Relaxed structures: F-43m AlSb(110) on P63/mmc MoTe2(0001)

5 cells of AlSb(110) on 12 of MoTe2(0001), with [1-1-1] along [11-20]; the film is strained by −0.4% and −2.4% in the plane and +1.1% along its normal. The learned potential PET-MAD placed the film on the substrate, for up to three pairs of terminations. DFT then relaxed up to 6 Å on each side of the interface, with the rest of the substrate held and the rest of the film rigid, and the same atoms of each slab alone.

The interface (55 Al, 48 Mo, 55 Sb and 96 Te atoms), relaxed in r2SCAN+rVV10:
254
Lattice="-10.6375 0 0 3.5458 -12.2831 0 0 0 64" pbc="T T F"
Te -5.324 -11.259 6.547
Te -1.778 -11.259 6.547
Te 1.768 -11.259 6.547
Te -7.097 -8.189 6.547
Te -3.551 -8.189 6.547
Te -0.005 -8.189 6.547
Te -8.87 -5.118 6.547
Te -5.324 -5.118 6.547
Te -1.778 -5.118 6.547
Te -7.097 -2.047 6.547
Te -3.551 -2.047 6.547
Te -0.005 -2.047 6.547
Mo -7.099 -10.235 8.337
Mo -3.553 -10.235 8.337
Mo -0.007 -10.235 8.337
Mo -5.326 -7.164 8.337
Mo -1.78 -7.164 8.337
Mo 1.766 -7.164 8.337
Mo -7.099 -4.094 8.337
Mo -3.553 -4.094 8.337
Mo -0.007 -4.094 8.337
Mo -8.871 -1.023 8.337
Mo -5.326 -1.023 8.337
Mo -1.78 -1.023 8.337
Te -5.325 -11.26 10.131
Te -1.779 -11.26 10.131
Te 1.767 -11.26 10.131
Te -7.098 -8.189 10.131
Te -3.552 -8.189 10.131
Te -0.006 -8.189 10.131
Te -8.87 -5.118 10.131
Te -5.325 -5.118 10.131
Te -1.779 -5.118 10.131
Te -7.098 -2.047 10.131
Te -3.552 -2.047 10.131
Te -0.006 -2.047 10.131
Te -7.092 -10.236 13.609
Te -3.546 -10.236 13.609
Te 0 -10.236 13.609
Te -5.319 -7.165 13.609
Te -1.773 -7.165 13.609
Te 1.773 -7.165 13.609
Te -7.092 -4.094 13.609
Te -3.546 -4.094 13.609
Te 0 -4.094 13.609
Te -8.865 -1.024 13.609
Te -5.319 -1.024 13.609
Te -1.773 -1.024 13.609
Mo -5.319 -11.259 15.404
Mo -1.773 -11.259 15.404
Mo 1.773 -11.259 15.404
Mo -7.092 -8.189 15.404
Mo -3.546 -8.189 15.404
Mo 0 -8.189 15.404
Mo -8.865 -5.118 15.404
Mo -5.319 -5.118 15.404
Mo -1.773 -5.118 15.404
Mo -7.092 -2.047 15.404
Mo -3.546 -2.047 15.404
Mo 0 -2.047 15.404
Te -7.092 -10.236 17.199
Te -3.546 -10.236 17.199
Te 0 -10.236 17.199
Te -5.319 -7.165 17.199
Te -1.773 -7.165 17.199
Te 1.773 -7.165 17.199
Te -7.092 -4.094 17.199
Te -3.546 -4.094 17.199
Te 0 -4.094 17.199
Te -8.865 -1.024 17.199
Te -5.319 -1.024 17.199
Te -1.773 -1.024 17.199
Te -5.319 -11.259 20.728
Te -1.773 -11.259 20.728
Te 1.773 -11.259 20.728
Te -7.092 -8.189 20.728
Te -3.546 -8.189 20.728
Te 0 -8.189 20.728
Te -8.865 -5.118 20.728
Te -5.319 -5.118 20.728
Te -1.773 -5.118 20.728
Te -7.092 -2.047 20.728
Te -3.546 -2.047 20.728
Te 0 -2.047 20.728
Mo -7.092 -10.236 22.524
Mo -3.546 -10.236 22.524
Mo 0 -10.236 22.524
Mo -5.319 -7.165 22.524
Mo -1.773 -7.165 22.524
Mo 1.773 -7.165 22.524
Mo -7.092 -4.094 22.524
Mo -3.546 -4.094 22.524
Mo 0 -4.094 22.524
Mo -8.865 -1.024 22.524
Mo -5.319 -1.024 22.524
Mo -1.773 -1.024 22.524
Te -5.319 -11.259 24.319
Te -1.773 -11.259 24.319
Te 1.773 -11.259 24.319
Te -7.092 -8.189 24.319
Te -3.546 -8.189 24.319
Te 0 -8.189 24.319
Te -8.865 -5.118 24.319
Te -5.319 -5.118 24.319
Te -1.773 -5.118 24.319
Te -7.092 -2.047 24.319
Te -3.546 -2.047 24.319
Te 0 -2.047 24.319
Te -7.093 -10.253 27.781
Te -3.521 -10.238 27.797
Te 0 -10.245 27.812
Te -5.31 -7.178 27.802
Te -1.773 -7.168 27.808
Te 1.767 -7.176 27.782
Te -7.077 -4.104 27.785
Te -3.535 -4.101 27.812
Te -0.001 -4.107 27.796
Te -8.856 -1.034 27.783
Te -5.311 -1.031 27.813
Te -1.784 -1.032 27.794
Mo -5.301 -11.259 29.564
Mo -1.771 -11.27 29.612
Mo 1.781 -11.277 29.593
Mo -7.106 -8.208 29.572
Mo -3.534 -8.203 29.603
Mo 0.002 -8.186 29.594
Mo -8.845 -5.129 29.572
Mo -5.316 -5.122 29.591
Mo -1.769 -5.13 29.61
Mo -7.092 -2.067 29.588
Mo -3.539 -2.057 29.608
Mo -0.005 -2.046 29.572
Te -8.87 -1.018 31.348
Te -7.071 -10.254 31.359
Te -3.549 -10.249 31.402
Te 0.016 -10.235 31.383
Te -5.339 -7.185 31.352
Te -1.766 -7.175 31.409
Te 1.78 -7.165 31.379
Te -7.089 -4.11 31.389
Te -3.547 -4.107 31.403
Te 0.031 -4.091 31.354
Te -5.329 -1.047 31.392
Te -1.76 -1.033 31.4
Sb -1.044 -11.659 34.919
Sb 2.472 -9.184 34.925
Sb -4.577 -6.754 34.949
Sb -1.066 -4.314 34.939
Sb -8.127 -1.863 34.923
Al -3.556 -11.85 35.688
Al -0.033 -9.371 35.71
Al -7.097 -6.92 35.706
Al -3.567 -4.469 35.729
Al -0.011 -2.028 35.684
Al -7.392 -10.196 37.289
Al -3.844 -7.735 37.328
Al -0.297 -5.279 37.316
Al -7.395 -2.819 37.321
Al -3.844 -0.362 37.299
Sb -4.725 -10.238 37.41
Sb -1.183 -7.773 37.442
Sb -8.269 -5.318 37.428
Sb -4.734 -2.853 37.434
Sb -1.176 -0.414 37.407
Al -3.816 -11.454 39.612
Sb -1.153 -11.494 39.571
Al -0.263 -9.005 39.623
Sb 2.398 -9.045 39.566
Sb -4.703 -6.577 39.583
Al -7.364 -6.549 39.619
Al -3.813 -4.086 39.618
Sb -1.152 -4.12 39.577
Sb -8.25 -1.662 39.581
Al -0.273 -1.625 39.612
Al -7.366 -10.219 41.798
Sb -4.712 -10.248 41.798
Al -3.82 -7.762 41.798
Sb -1.166 -7.791 41.798
Sb -8.258 -5.335 41.798
Al -0.274 -5.305 41.798
Sb -4.712 -2.878 41.798
Al -7.366 -2.849 41.798
Al -3.82 -0.392 41.798
Sb -1.166 -0.421 41.798
Sb -1.166 -11.476 44.001
Al -3.82 -11.447 44.002
Al -0.274 -8.99 44.002
Sb 2.38 -9.02 44.001
Sb -4.712 -6.563 44.001
Al -7.366 -6.534 44.002
Al -3.82 -4.077 44.002
Sb -1.166 -4.106 44.001
Sb -8.258 -1.65 44.001
Al -0.274 -1.62 44.002
Al -7.366 -10.219 46.205
Sb -4.712 -10.248 46.205
Al -3.82 -7.762 46.205
Sb -1.166 -7.791 46.205
Sb -8.258 -5.335 46.205
Al -0.274 -5.305 46.205
Sb -4.712 -2.878 46.205
Al -7.366 -2.849 46.205
Al -3.82 -0.392 46.205
Sb -1.166 -0.421 46.205
Sb -1.166 -11.476 48.408
Al -3.82 -11.447 48.408
Al -0.274 -8.99 48.408
Sb 2.38 -9.02 48.408
Sb -4.712 -6.563 48.408
Al -7.366 -6.534 48.408
Al -3.82 -4.077 48.408
Sb -1.166 -4.106 48.408
Sb -8.258 -1.65 48.408
Al -0.274 -1.62 48.408
Al -7.366 -10.219 50.612
Sb -4.712 -10.248 50.611
Al -3.82 -7.762 50.612
Sb -1.166 -7.791 50.611
Sb -8.258 -5.335 50.611
Al -0.274 -5.305 50.612
Sb -4.712 -2.878 50.611
Al -7.366 -2.849 50.612
Al -3.82 -0.392 50.612
Sb -1.166 -0.421 50.611
Al -3.804 -11.463 52.786
Sb -1.143 -11.496 52.838
Al -0.258 -9.007 52.786
Sb 2.403 -9.04 52.838
Al -7.349 -6.55 52.786
Sb -4.688 -6.583 52.838
Al -3.804 -4.094 52.786
Sb -1.143 -4.127 52.838
Sb -8.234 -1.67 52.838
Al -0.258 -1.637 52.786
Sb -4.712 -10.236 54.964
Sb -1.167 -7.779 54.964
Sb -8.258 -5.323 54.964
Sb -4.712 -2.866 54.964
Sb -1.167 -0.409 54.964
Al -7.377 -10.194 55.116
Al -3.831 -7.737 55.116
Al -0.285 -5.28 55.116
Al -7.377 -2.824 55.116
Al -3.831 -0.367 55.116
Al -3.541 -11.862 56.662
Al 0.005 -9.405 56.662
Al -7.087 -6.949 56.662
Al -3.541 -4.492 56.662
Al 0.005 -2.035 56.662
Sb -1.049 -11.661 57.481
Sb 2.497 -9.204 57.481
Sb -4.594 -6.747 57.481
Sb -1.049 -4.291 57.481
Sb -8.14 -1.834 57.481

The strained slab of F-43m AlSb(110) alone (55 Al and 55 Sb atoms), relaxed in r2SCAN+rVV10:
110
Lattice="-10.6375 0 0 3.5458 -12.2831 0 0 0 35.84" pbc="T T F"
Sb -1.057 -11.665 6.646
Sb 2.491 -9.209 6.645
Sb -4.602 -6.753 6.644
Sb -1.056 -4.295 6.645
Sb -8.148 -1.84 6.644
Al -3.55 -11.867 7.462
Al -0.001 -9.409 7.463
Al -7.095 -6.951 7.462
Al -3.549 -4.496 7.461
Al -0.003 -2.039 7.462
Al -7.384 -10.196 9.01
Al -3.839 -7.739 9.01
Al -0.294 -5.283 9.01
Al -7.385 -2.827 9.009
Al -3.838 -0.37 9.011
Sb -4.719 -10.237 9.16
Sb -1.174 -7.78 9.16
Sb -8.267 -5.324 9.159
Sb -4.719 -2.867 9.16
Sb -1.174 -0.411 9.16
Al -3.811 -11.467 11.339
Sb -1.151 -11.498 11.288
Al -0.266 -9.009 11.339
Sb 2.394 -9.042 11.288
Al -7.359 -6.553 11.338
Sb -4.698 -6.585 11.289
Al -3.812 -4.097 11.34
Sb -1.152 -4.129 11.288
Sb -8.243 -1.672 11.288
Al -0.265 -1.64 11.339
Sb -4.719 -10.252 13.512
Al -7.373 -10.222 13.513
Al -3.827 -7.766 13.513
Sb -1.173 -7.795 13.512
Sb -8.265 -5.338 13.512
Al -0.281 -5.309 13.513
Al -7.373 -2.853 13.513
Sb -4.719 -2.882 13.512
Al -3.827 -0.396 13.513
Sb -1.173 -0.425 13.512
Al -3.827 -11.451 15.716
Sb -1.173 -11.48 15.716
Al -0.281 -8.994 15.716
Sb 2.373 -9.023 15.716
Sb -4.719 -6.567 15.716
Al -7.373 -6.537 15.716
Al -3.827 -4.081 15.716
Sb -1.173 -4.11 15.716
Sb -8.265 -1.653 15.716
Al -0.281 -1.624 15.716
Sb -4.719 -10.252 17.919
Al -7.373 -10.222 17.92
Al -3.827 -7.766 17.92
Sb -1.173 -7.795 17.919
Sb -8.265 -5.338 17.919
Al -0.281 -5.309 17.92
Al -7.373 -2.853 17.92
Sb -4.719 -2.882 17.919
Al -3.827 -0.396 17.92
Sb -1.173 -0.425 17.919
Al -3.827 -11.451 20.123
Sb -1.173 -11.48 20.122
Al -0.281 -8.994 20.123
Sb 2.373 -9.023 20.122
Sb -4.719 -6.567 20.122
Al -7.373 -6.537 20.123
Al -3.827 -4.081 20.123
Sb -1.173 -4.11 20.122
Sb -8.265 -1.653 20.122
Al -0.281 -1.624 20.123
Sb -4.719 -10.252 22.326
Al -7.373 -10.222 22.326
Al -3.827 -7.766 22.326
Sb -1.173 -7.795 22.326
Sb -8.265 -5.338 22.326
Al -0.281 -5.309 22.326
Al -7.373 -2.853 22.326
Sb -4.719 -2.882 22.326
Al -3.827 -0.396 22.326
Sb -1.173 -0.425 22.326
Al -3.811 -11.467 24.501
Al -0.265 -9.011 24.501
Al -7.356 -6.554 24.501
Al -3.811 -4.097 24.501
Al -0.265 -1.641 24.501
Sb -1.15 -11.5 24.553
Sb 2.396 -9.044 24.553
Sb -4.695 -6.587 24.553
Sb -1.15 -4.13 24.553
Sb -8.241 -1.674 24.553
Sb -4.719 -10.24 26.679
Sb -1.173 -7.783 26.679
Sb -8.265 -5.326 26.679
Sb -4.719 -2.87 26.679
Sb -1.173 -0.413 26.679
Al -7.384 -10.197 26.831
Al -3.838 -7.741 26.831
Al -0.292 -5.284 26.831
Al -7.384 -2.827 26.831
Al -3.838 -0.371 26.831
Al -3.548 -11.866 28.377
Al -0.002 -9.409 28.377
Al -7.094 -6.953 28.377
Al -3.548 -4.496 28.377
Al -0.002 -2.039 28.377
Sb -1.056 -11.664 29.196
Sb 2.49 -9.208 29.196
Sb -4.601 -6.751 29.196
Sb -1.056 -4.295 29.196
Sb -8.147 -1.838 29.196
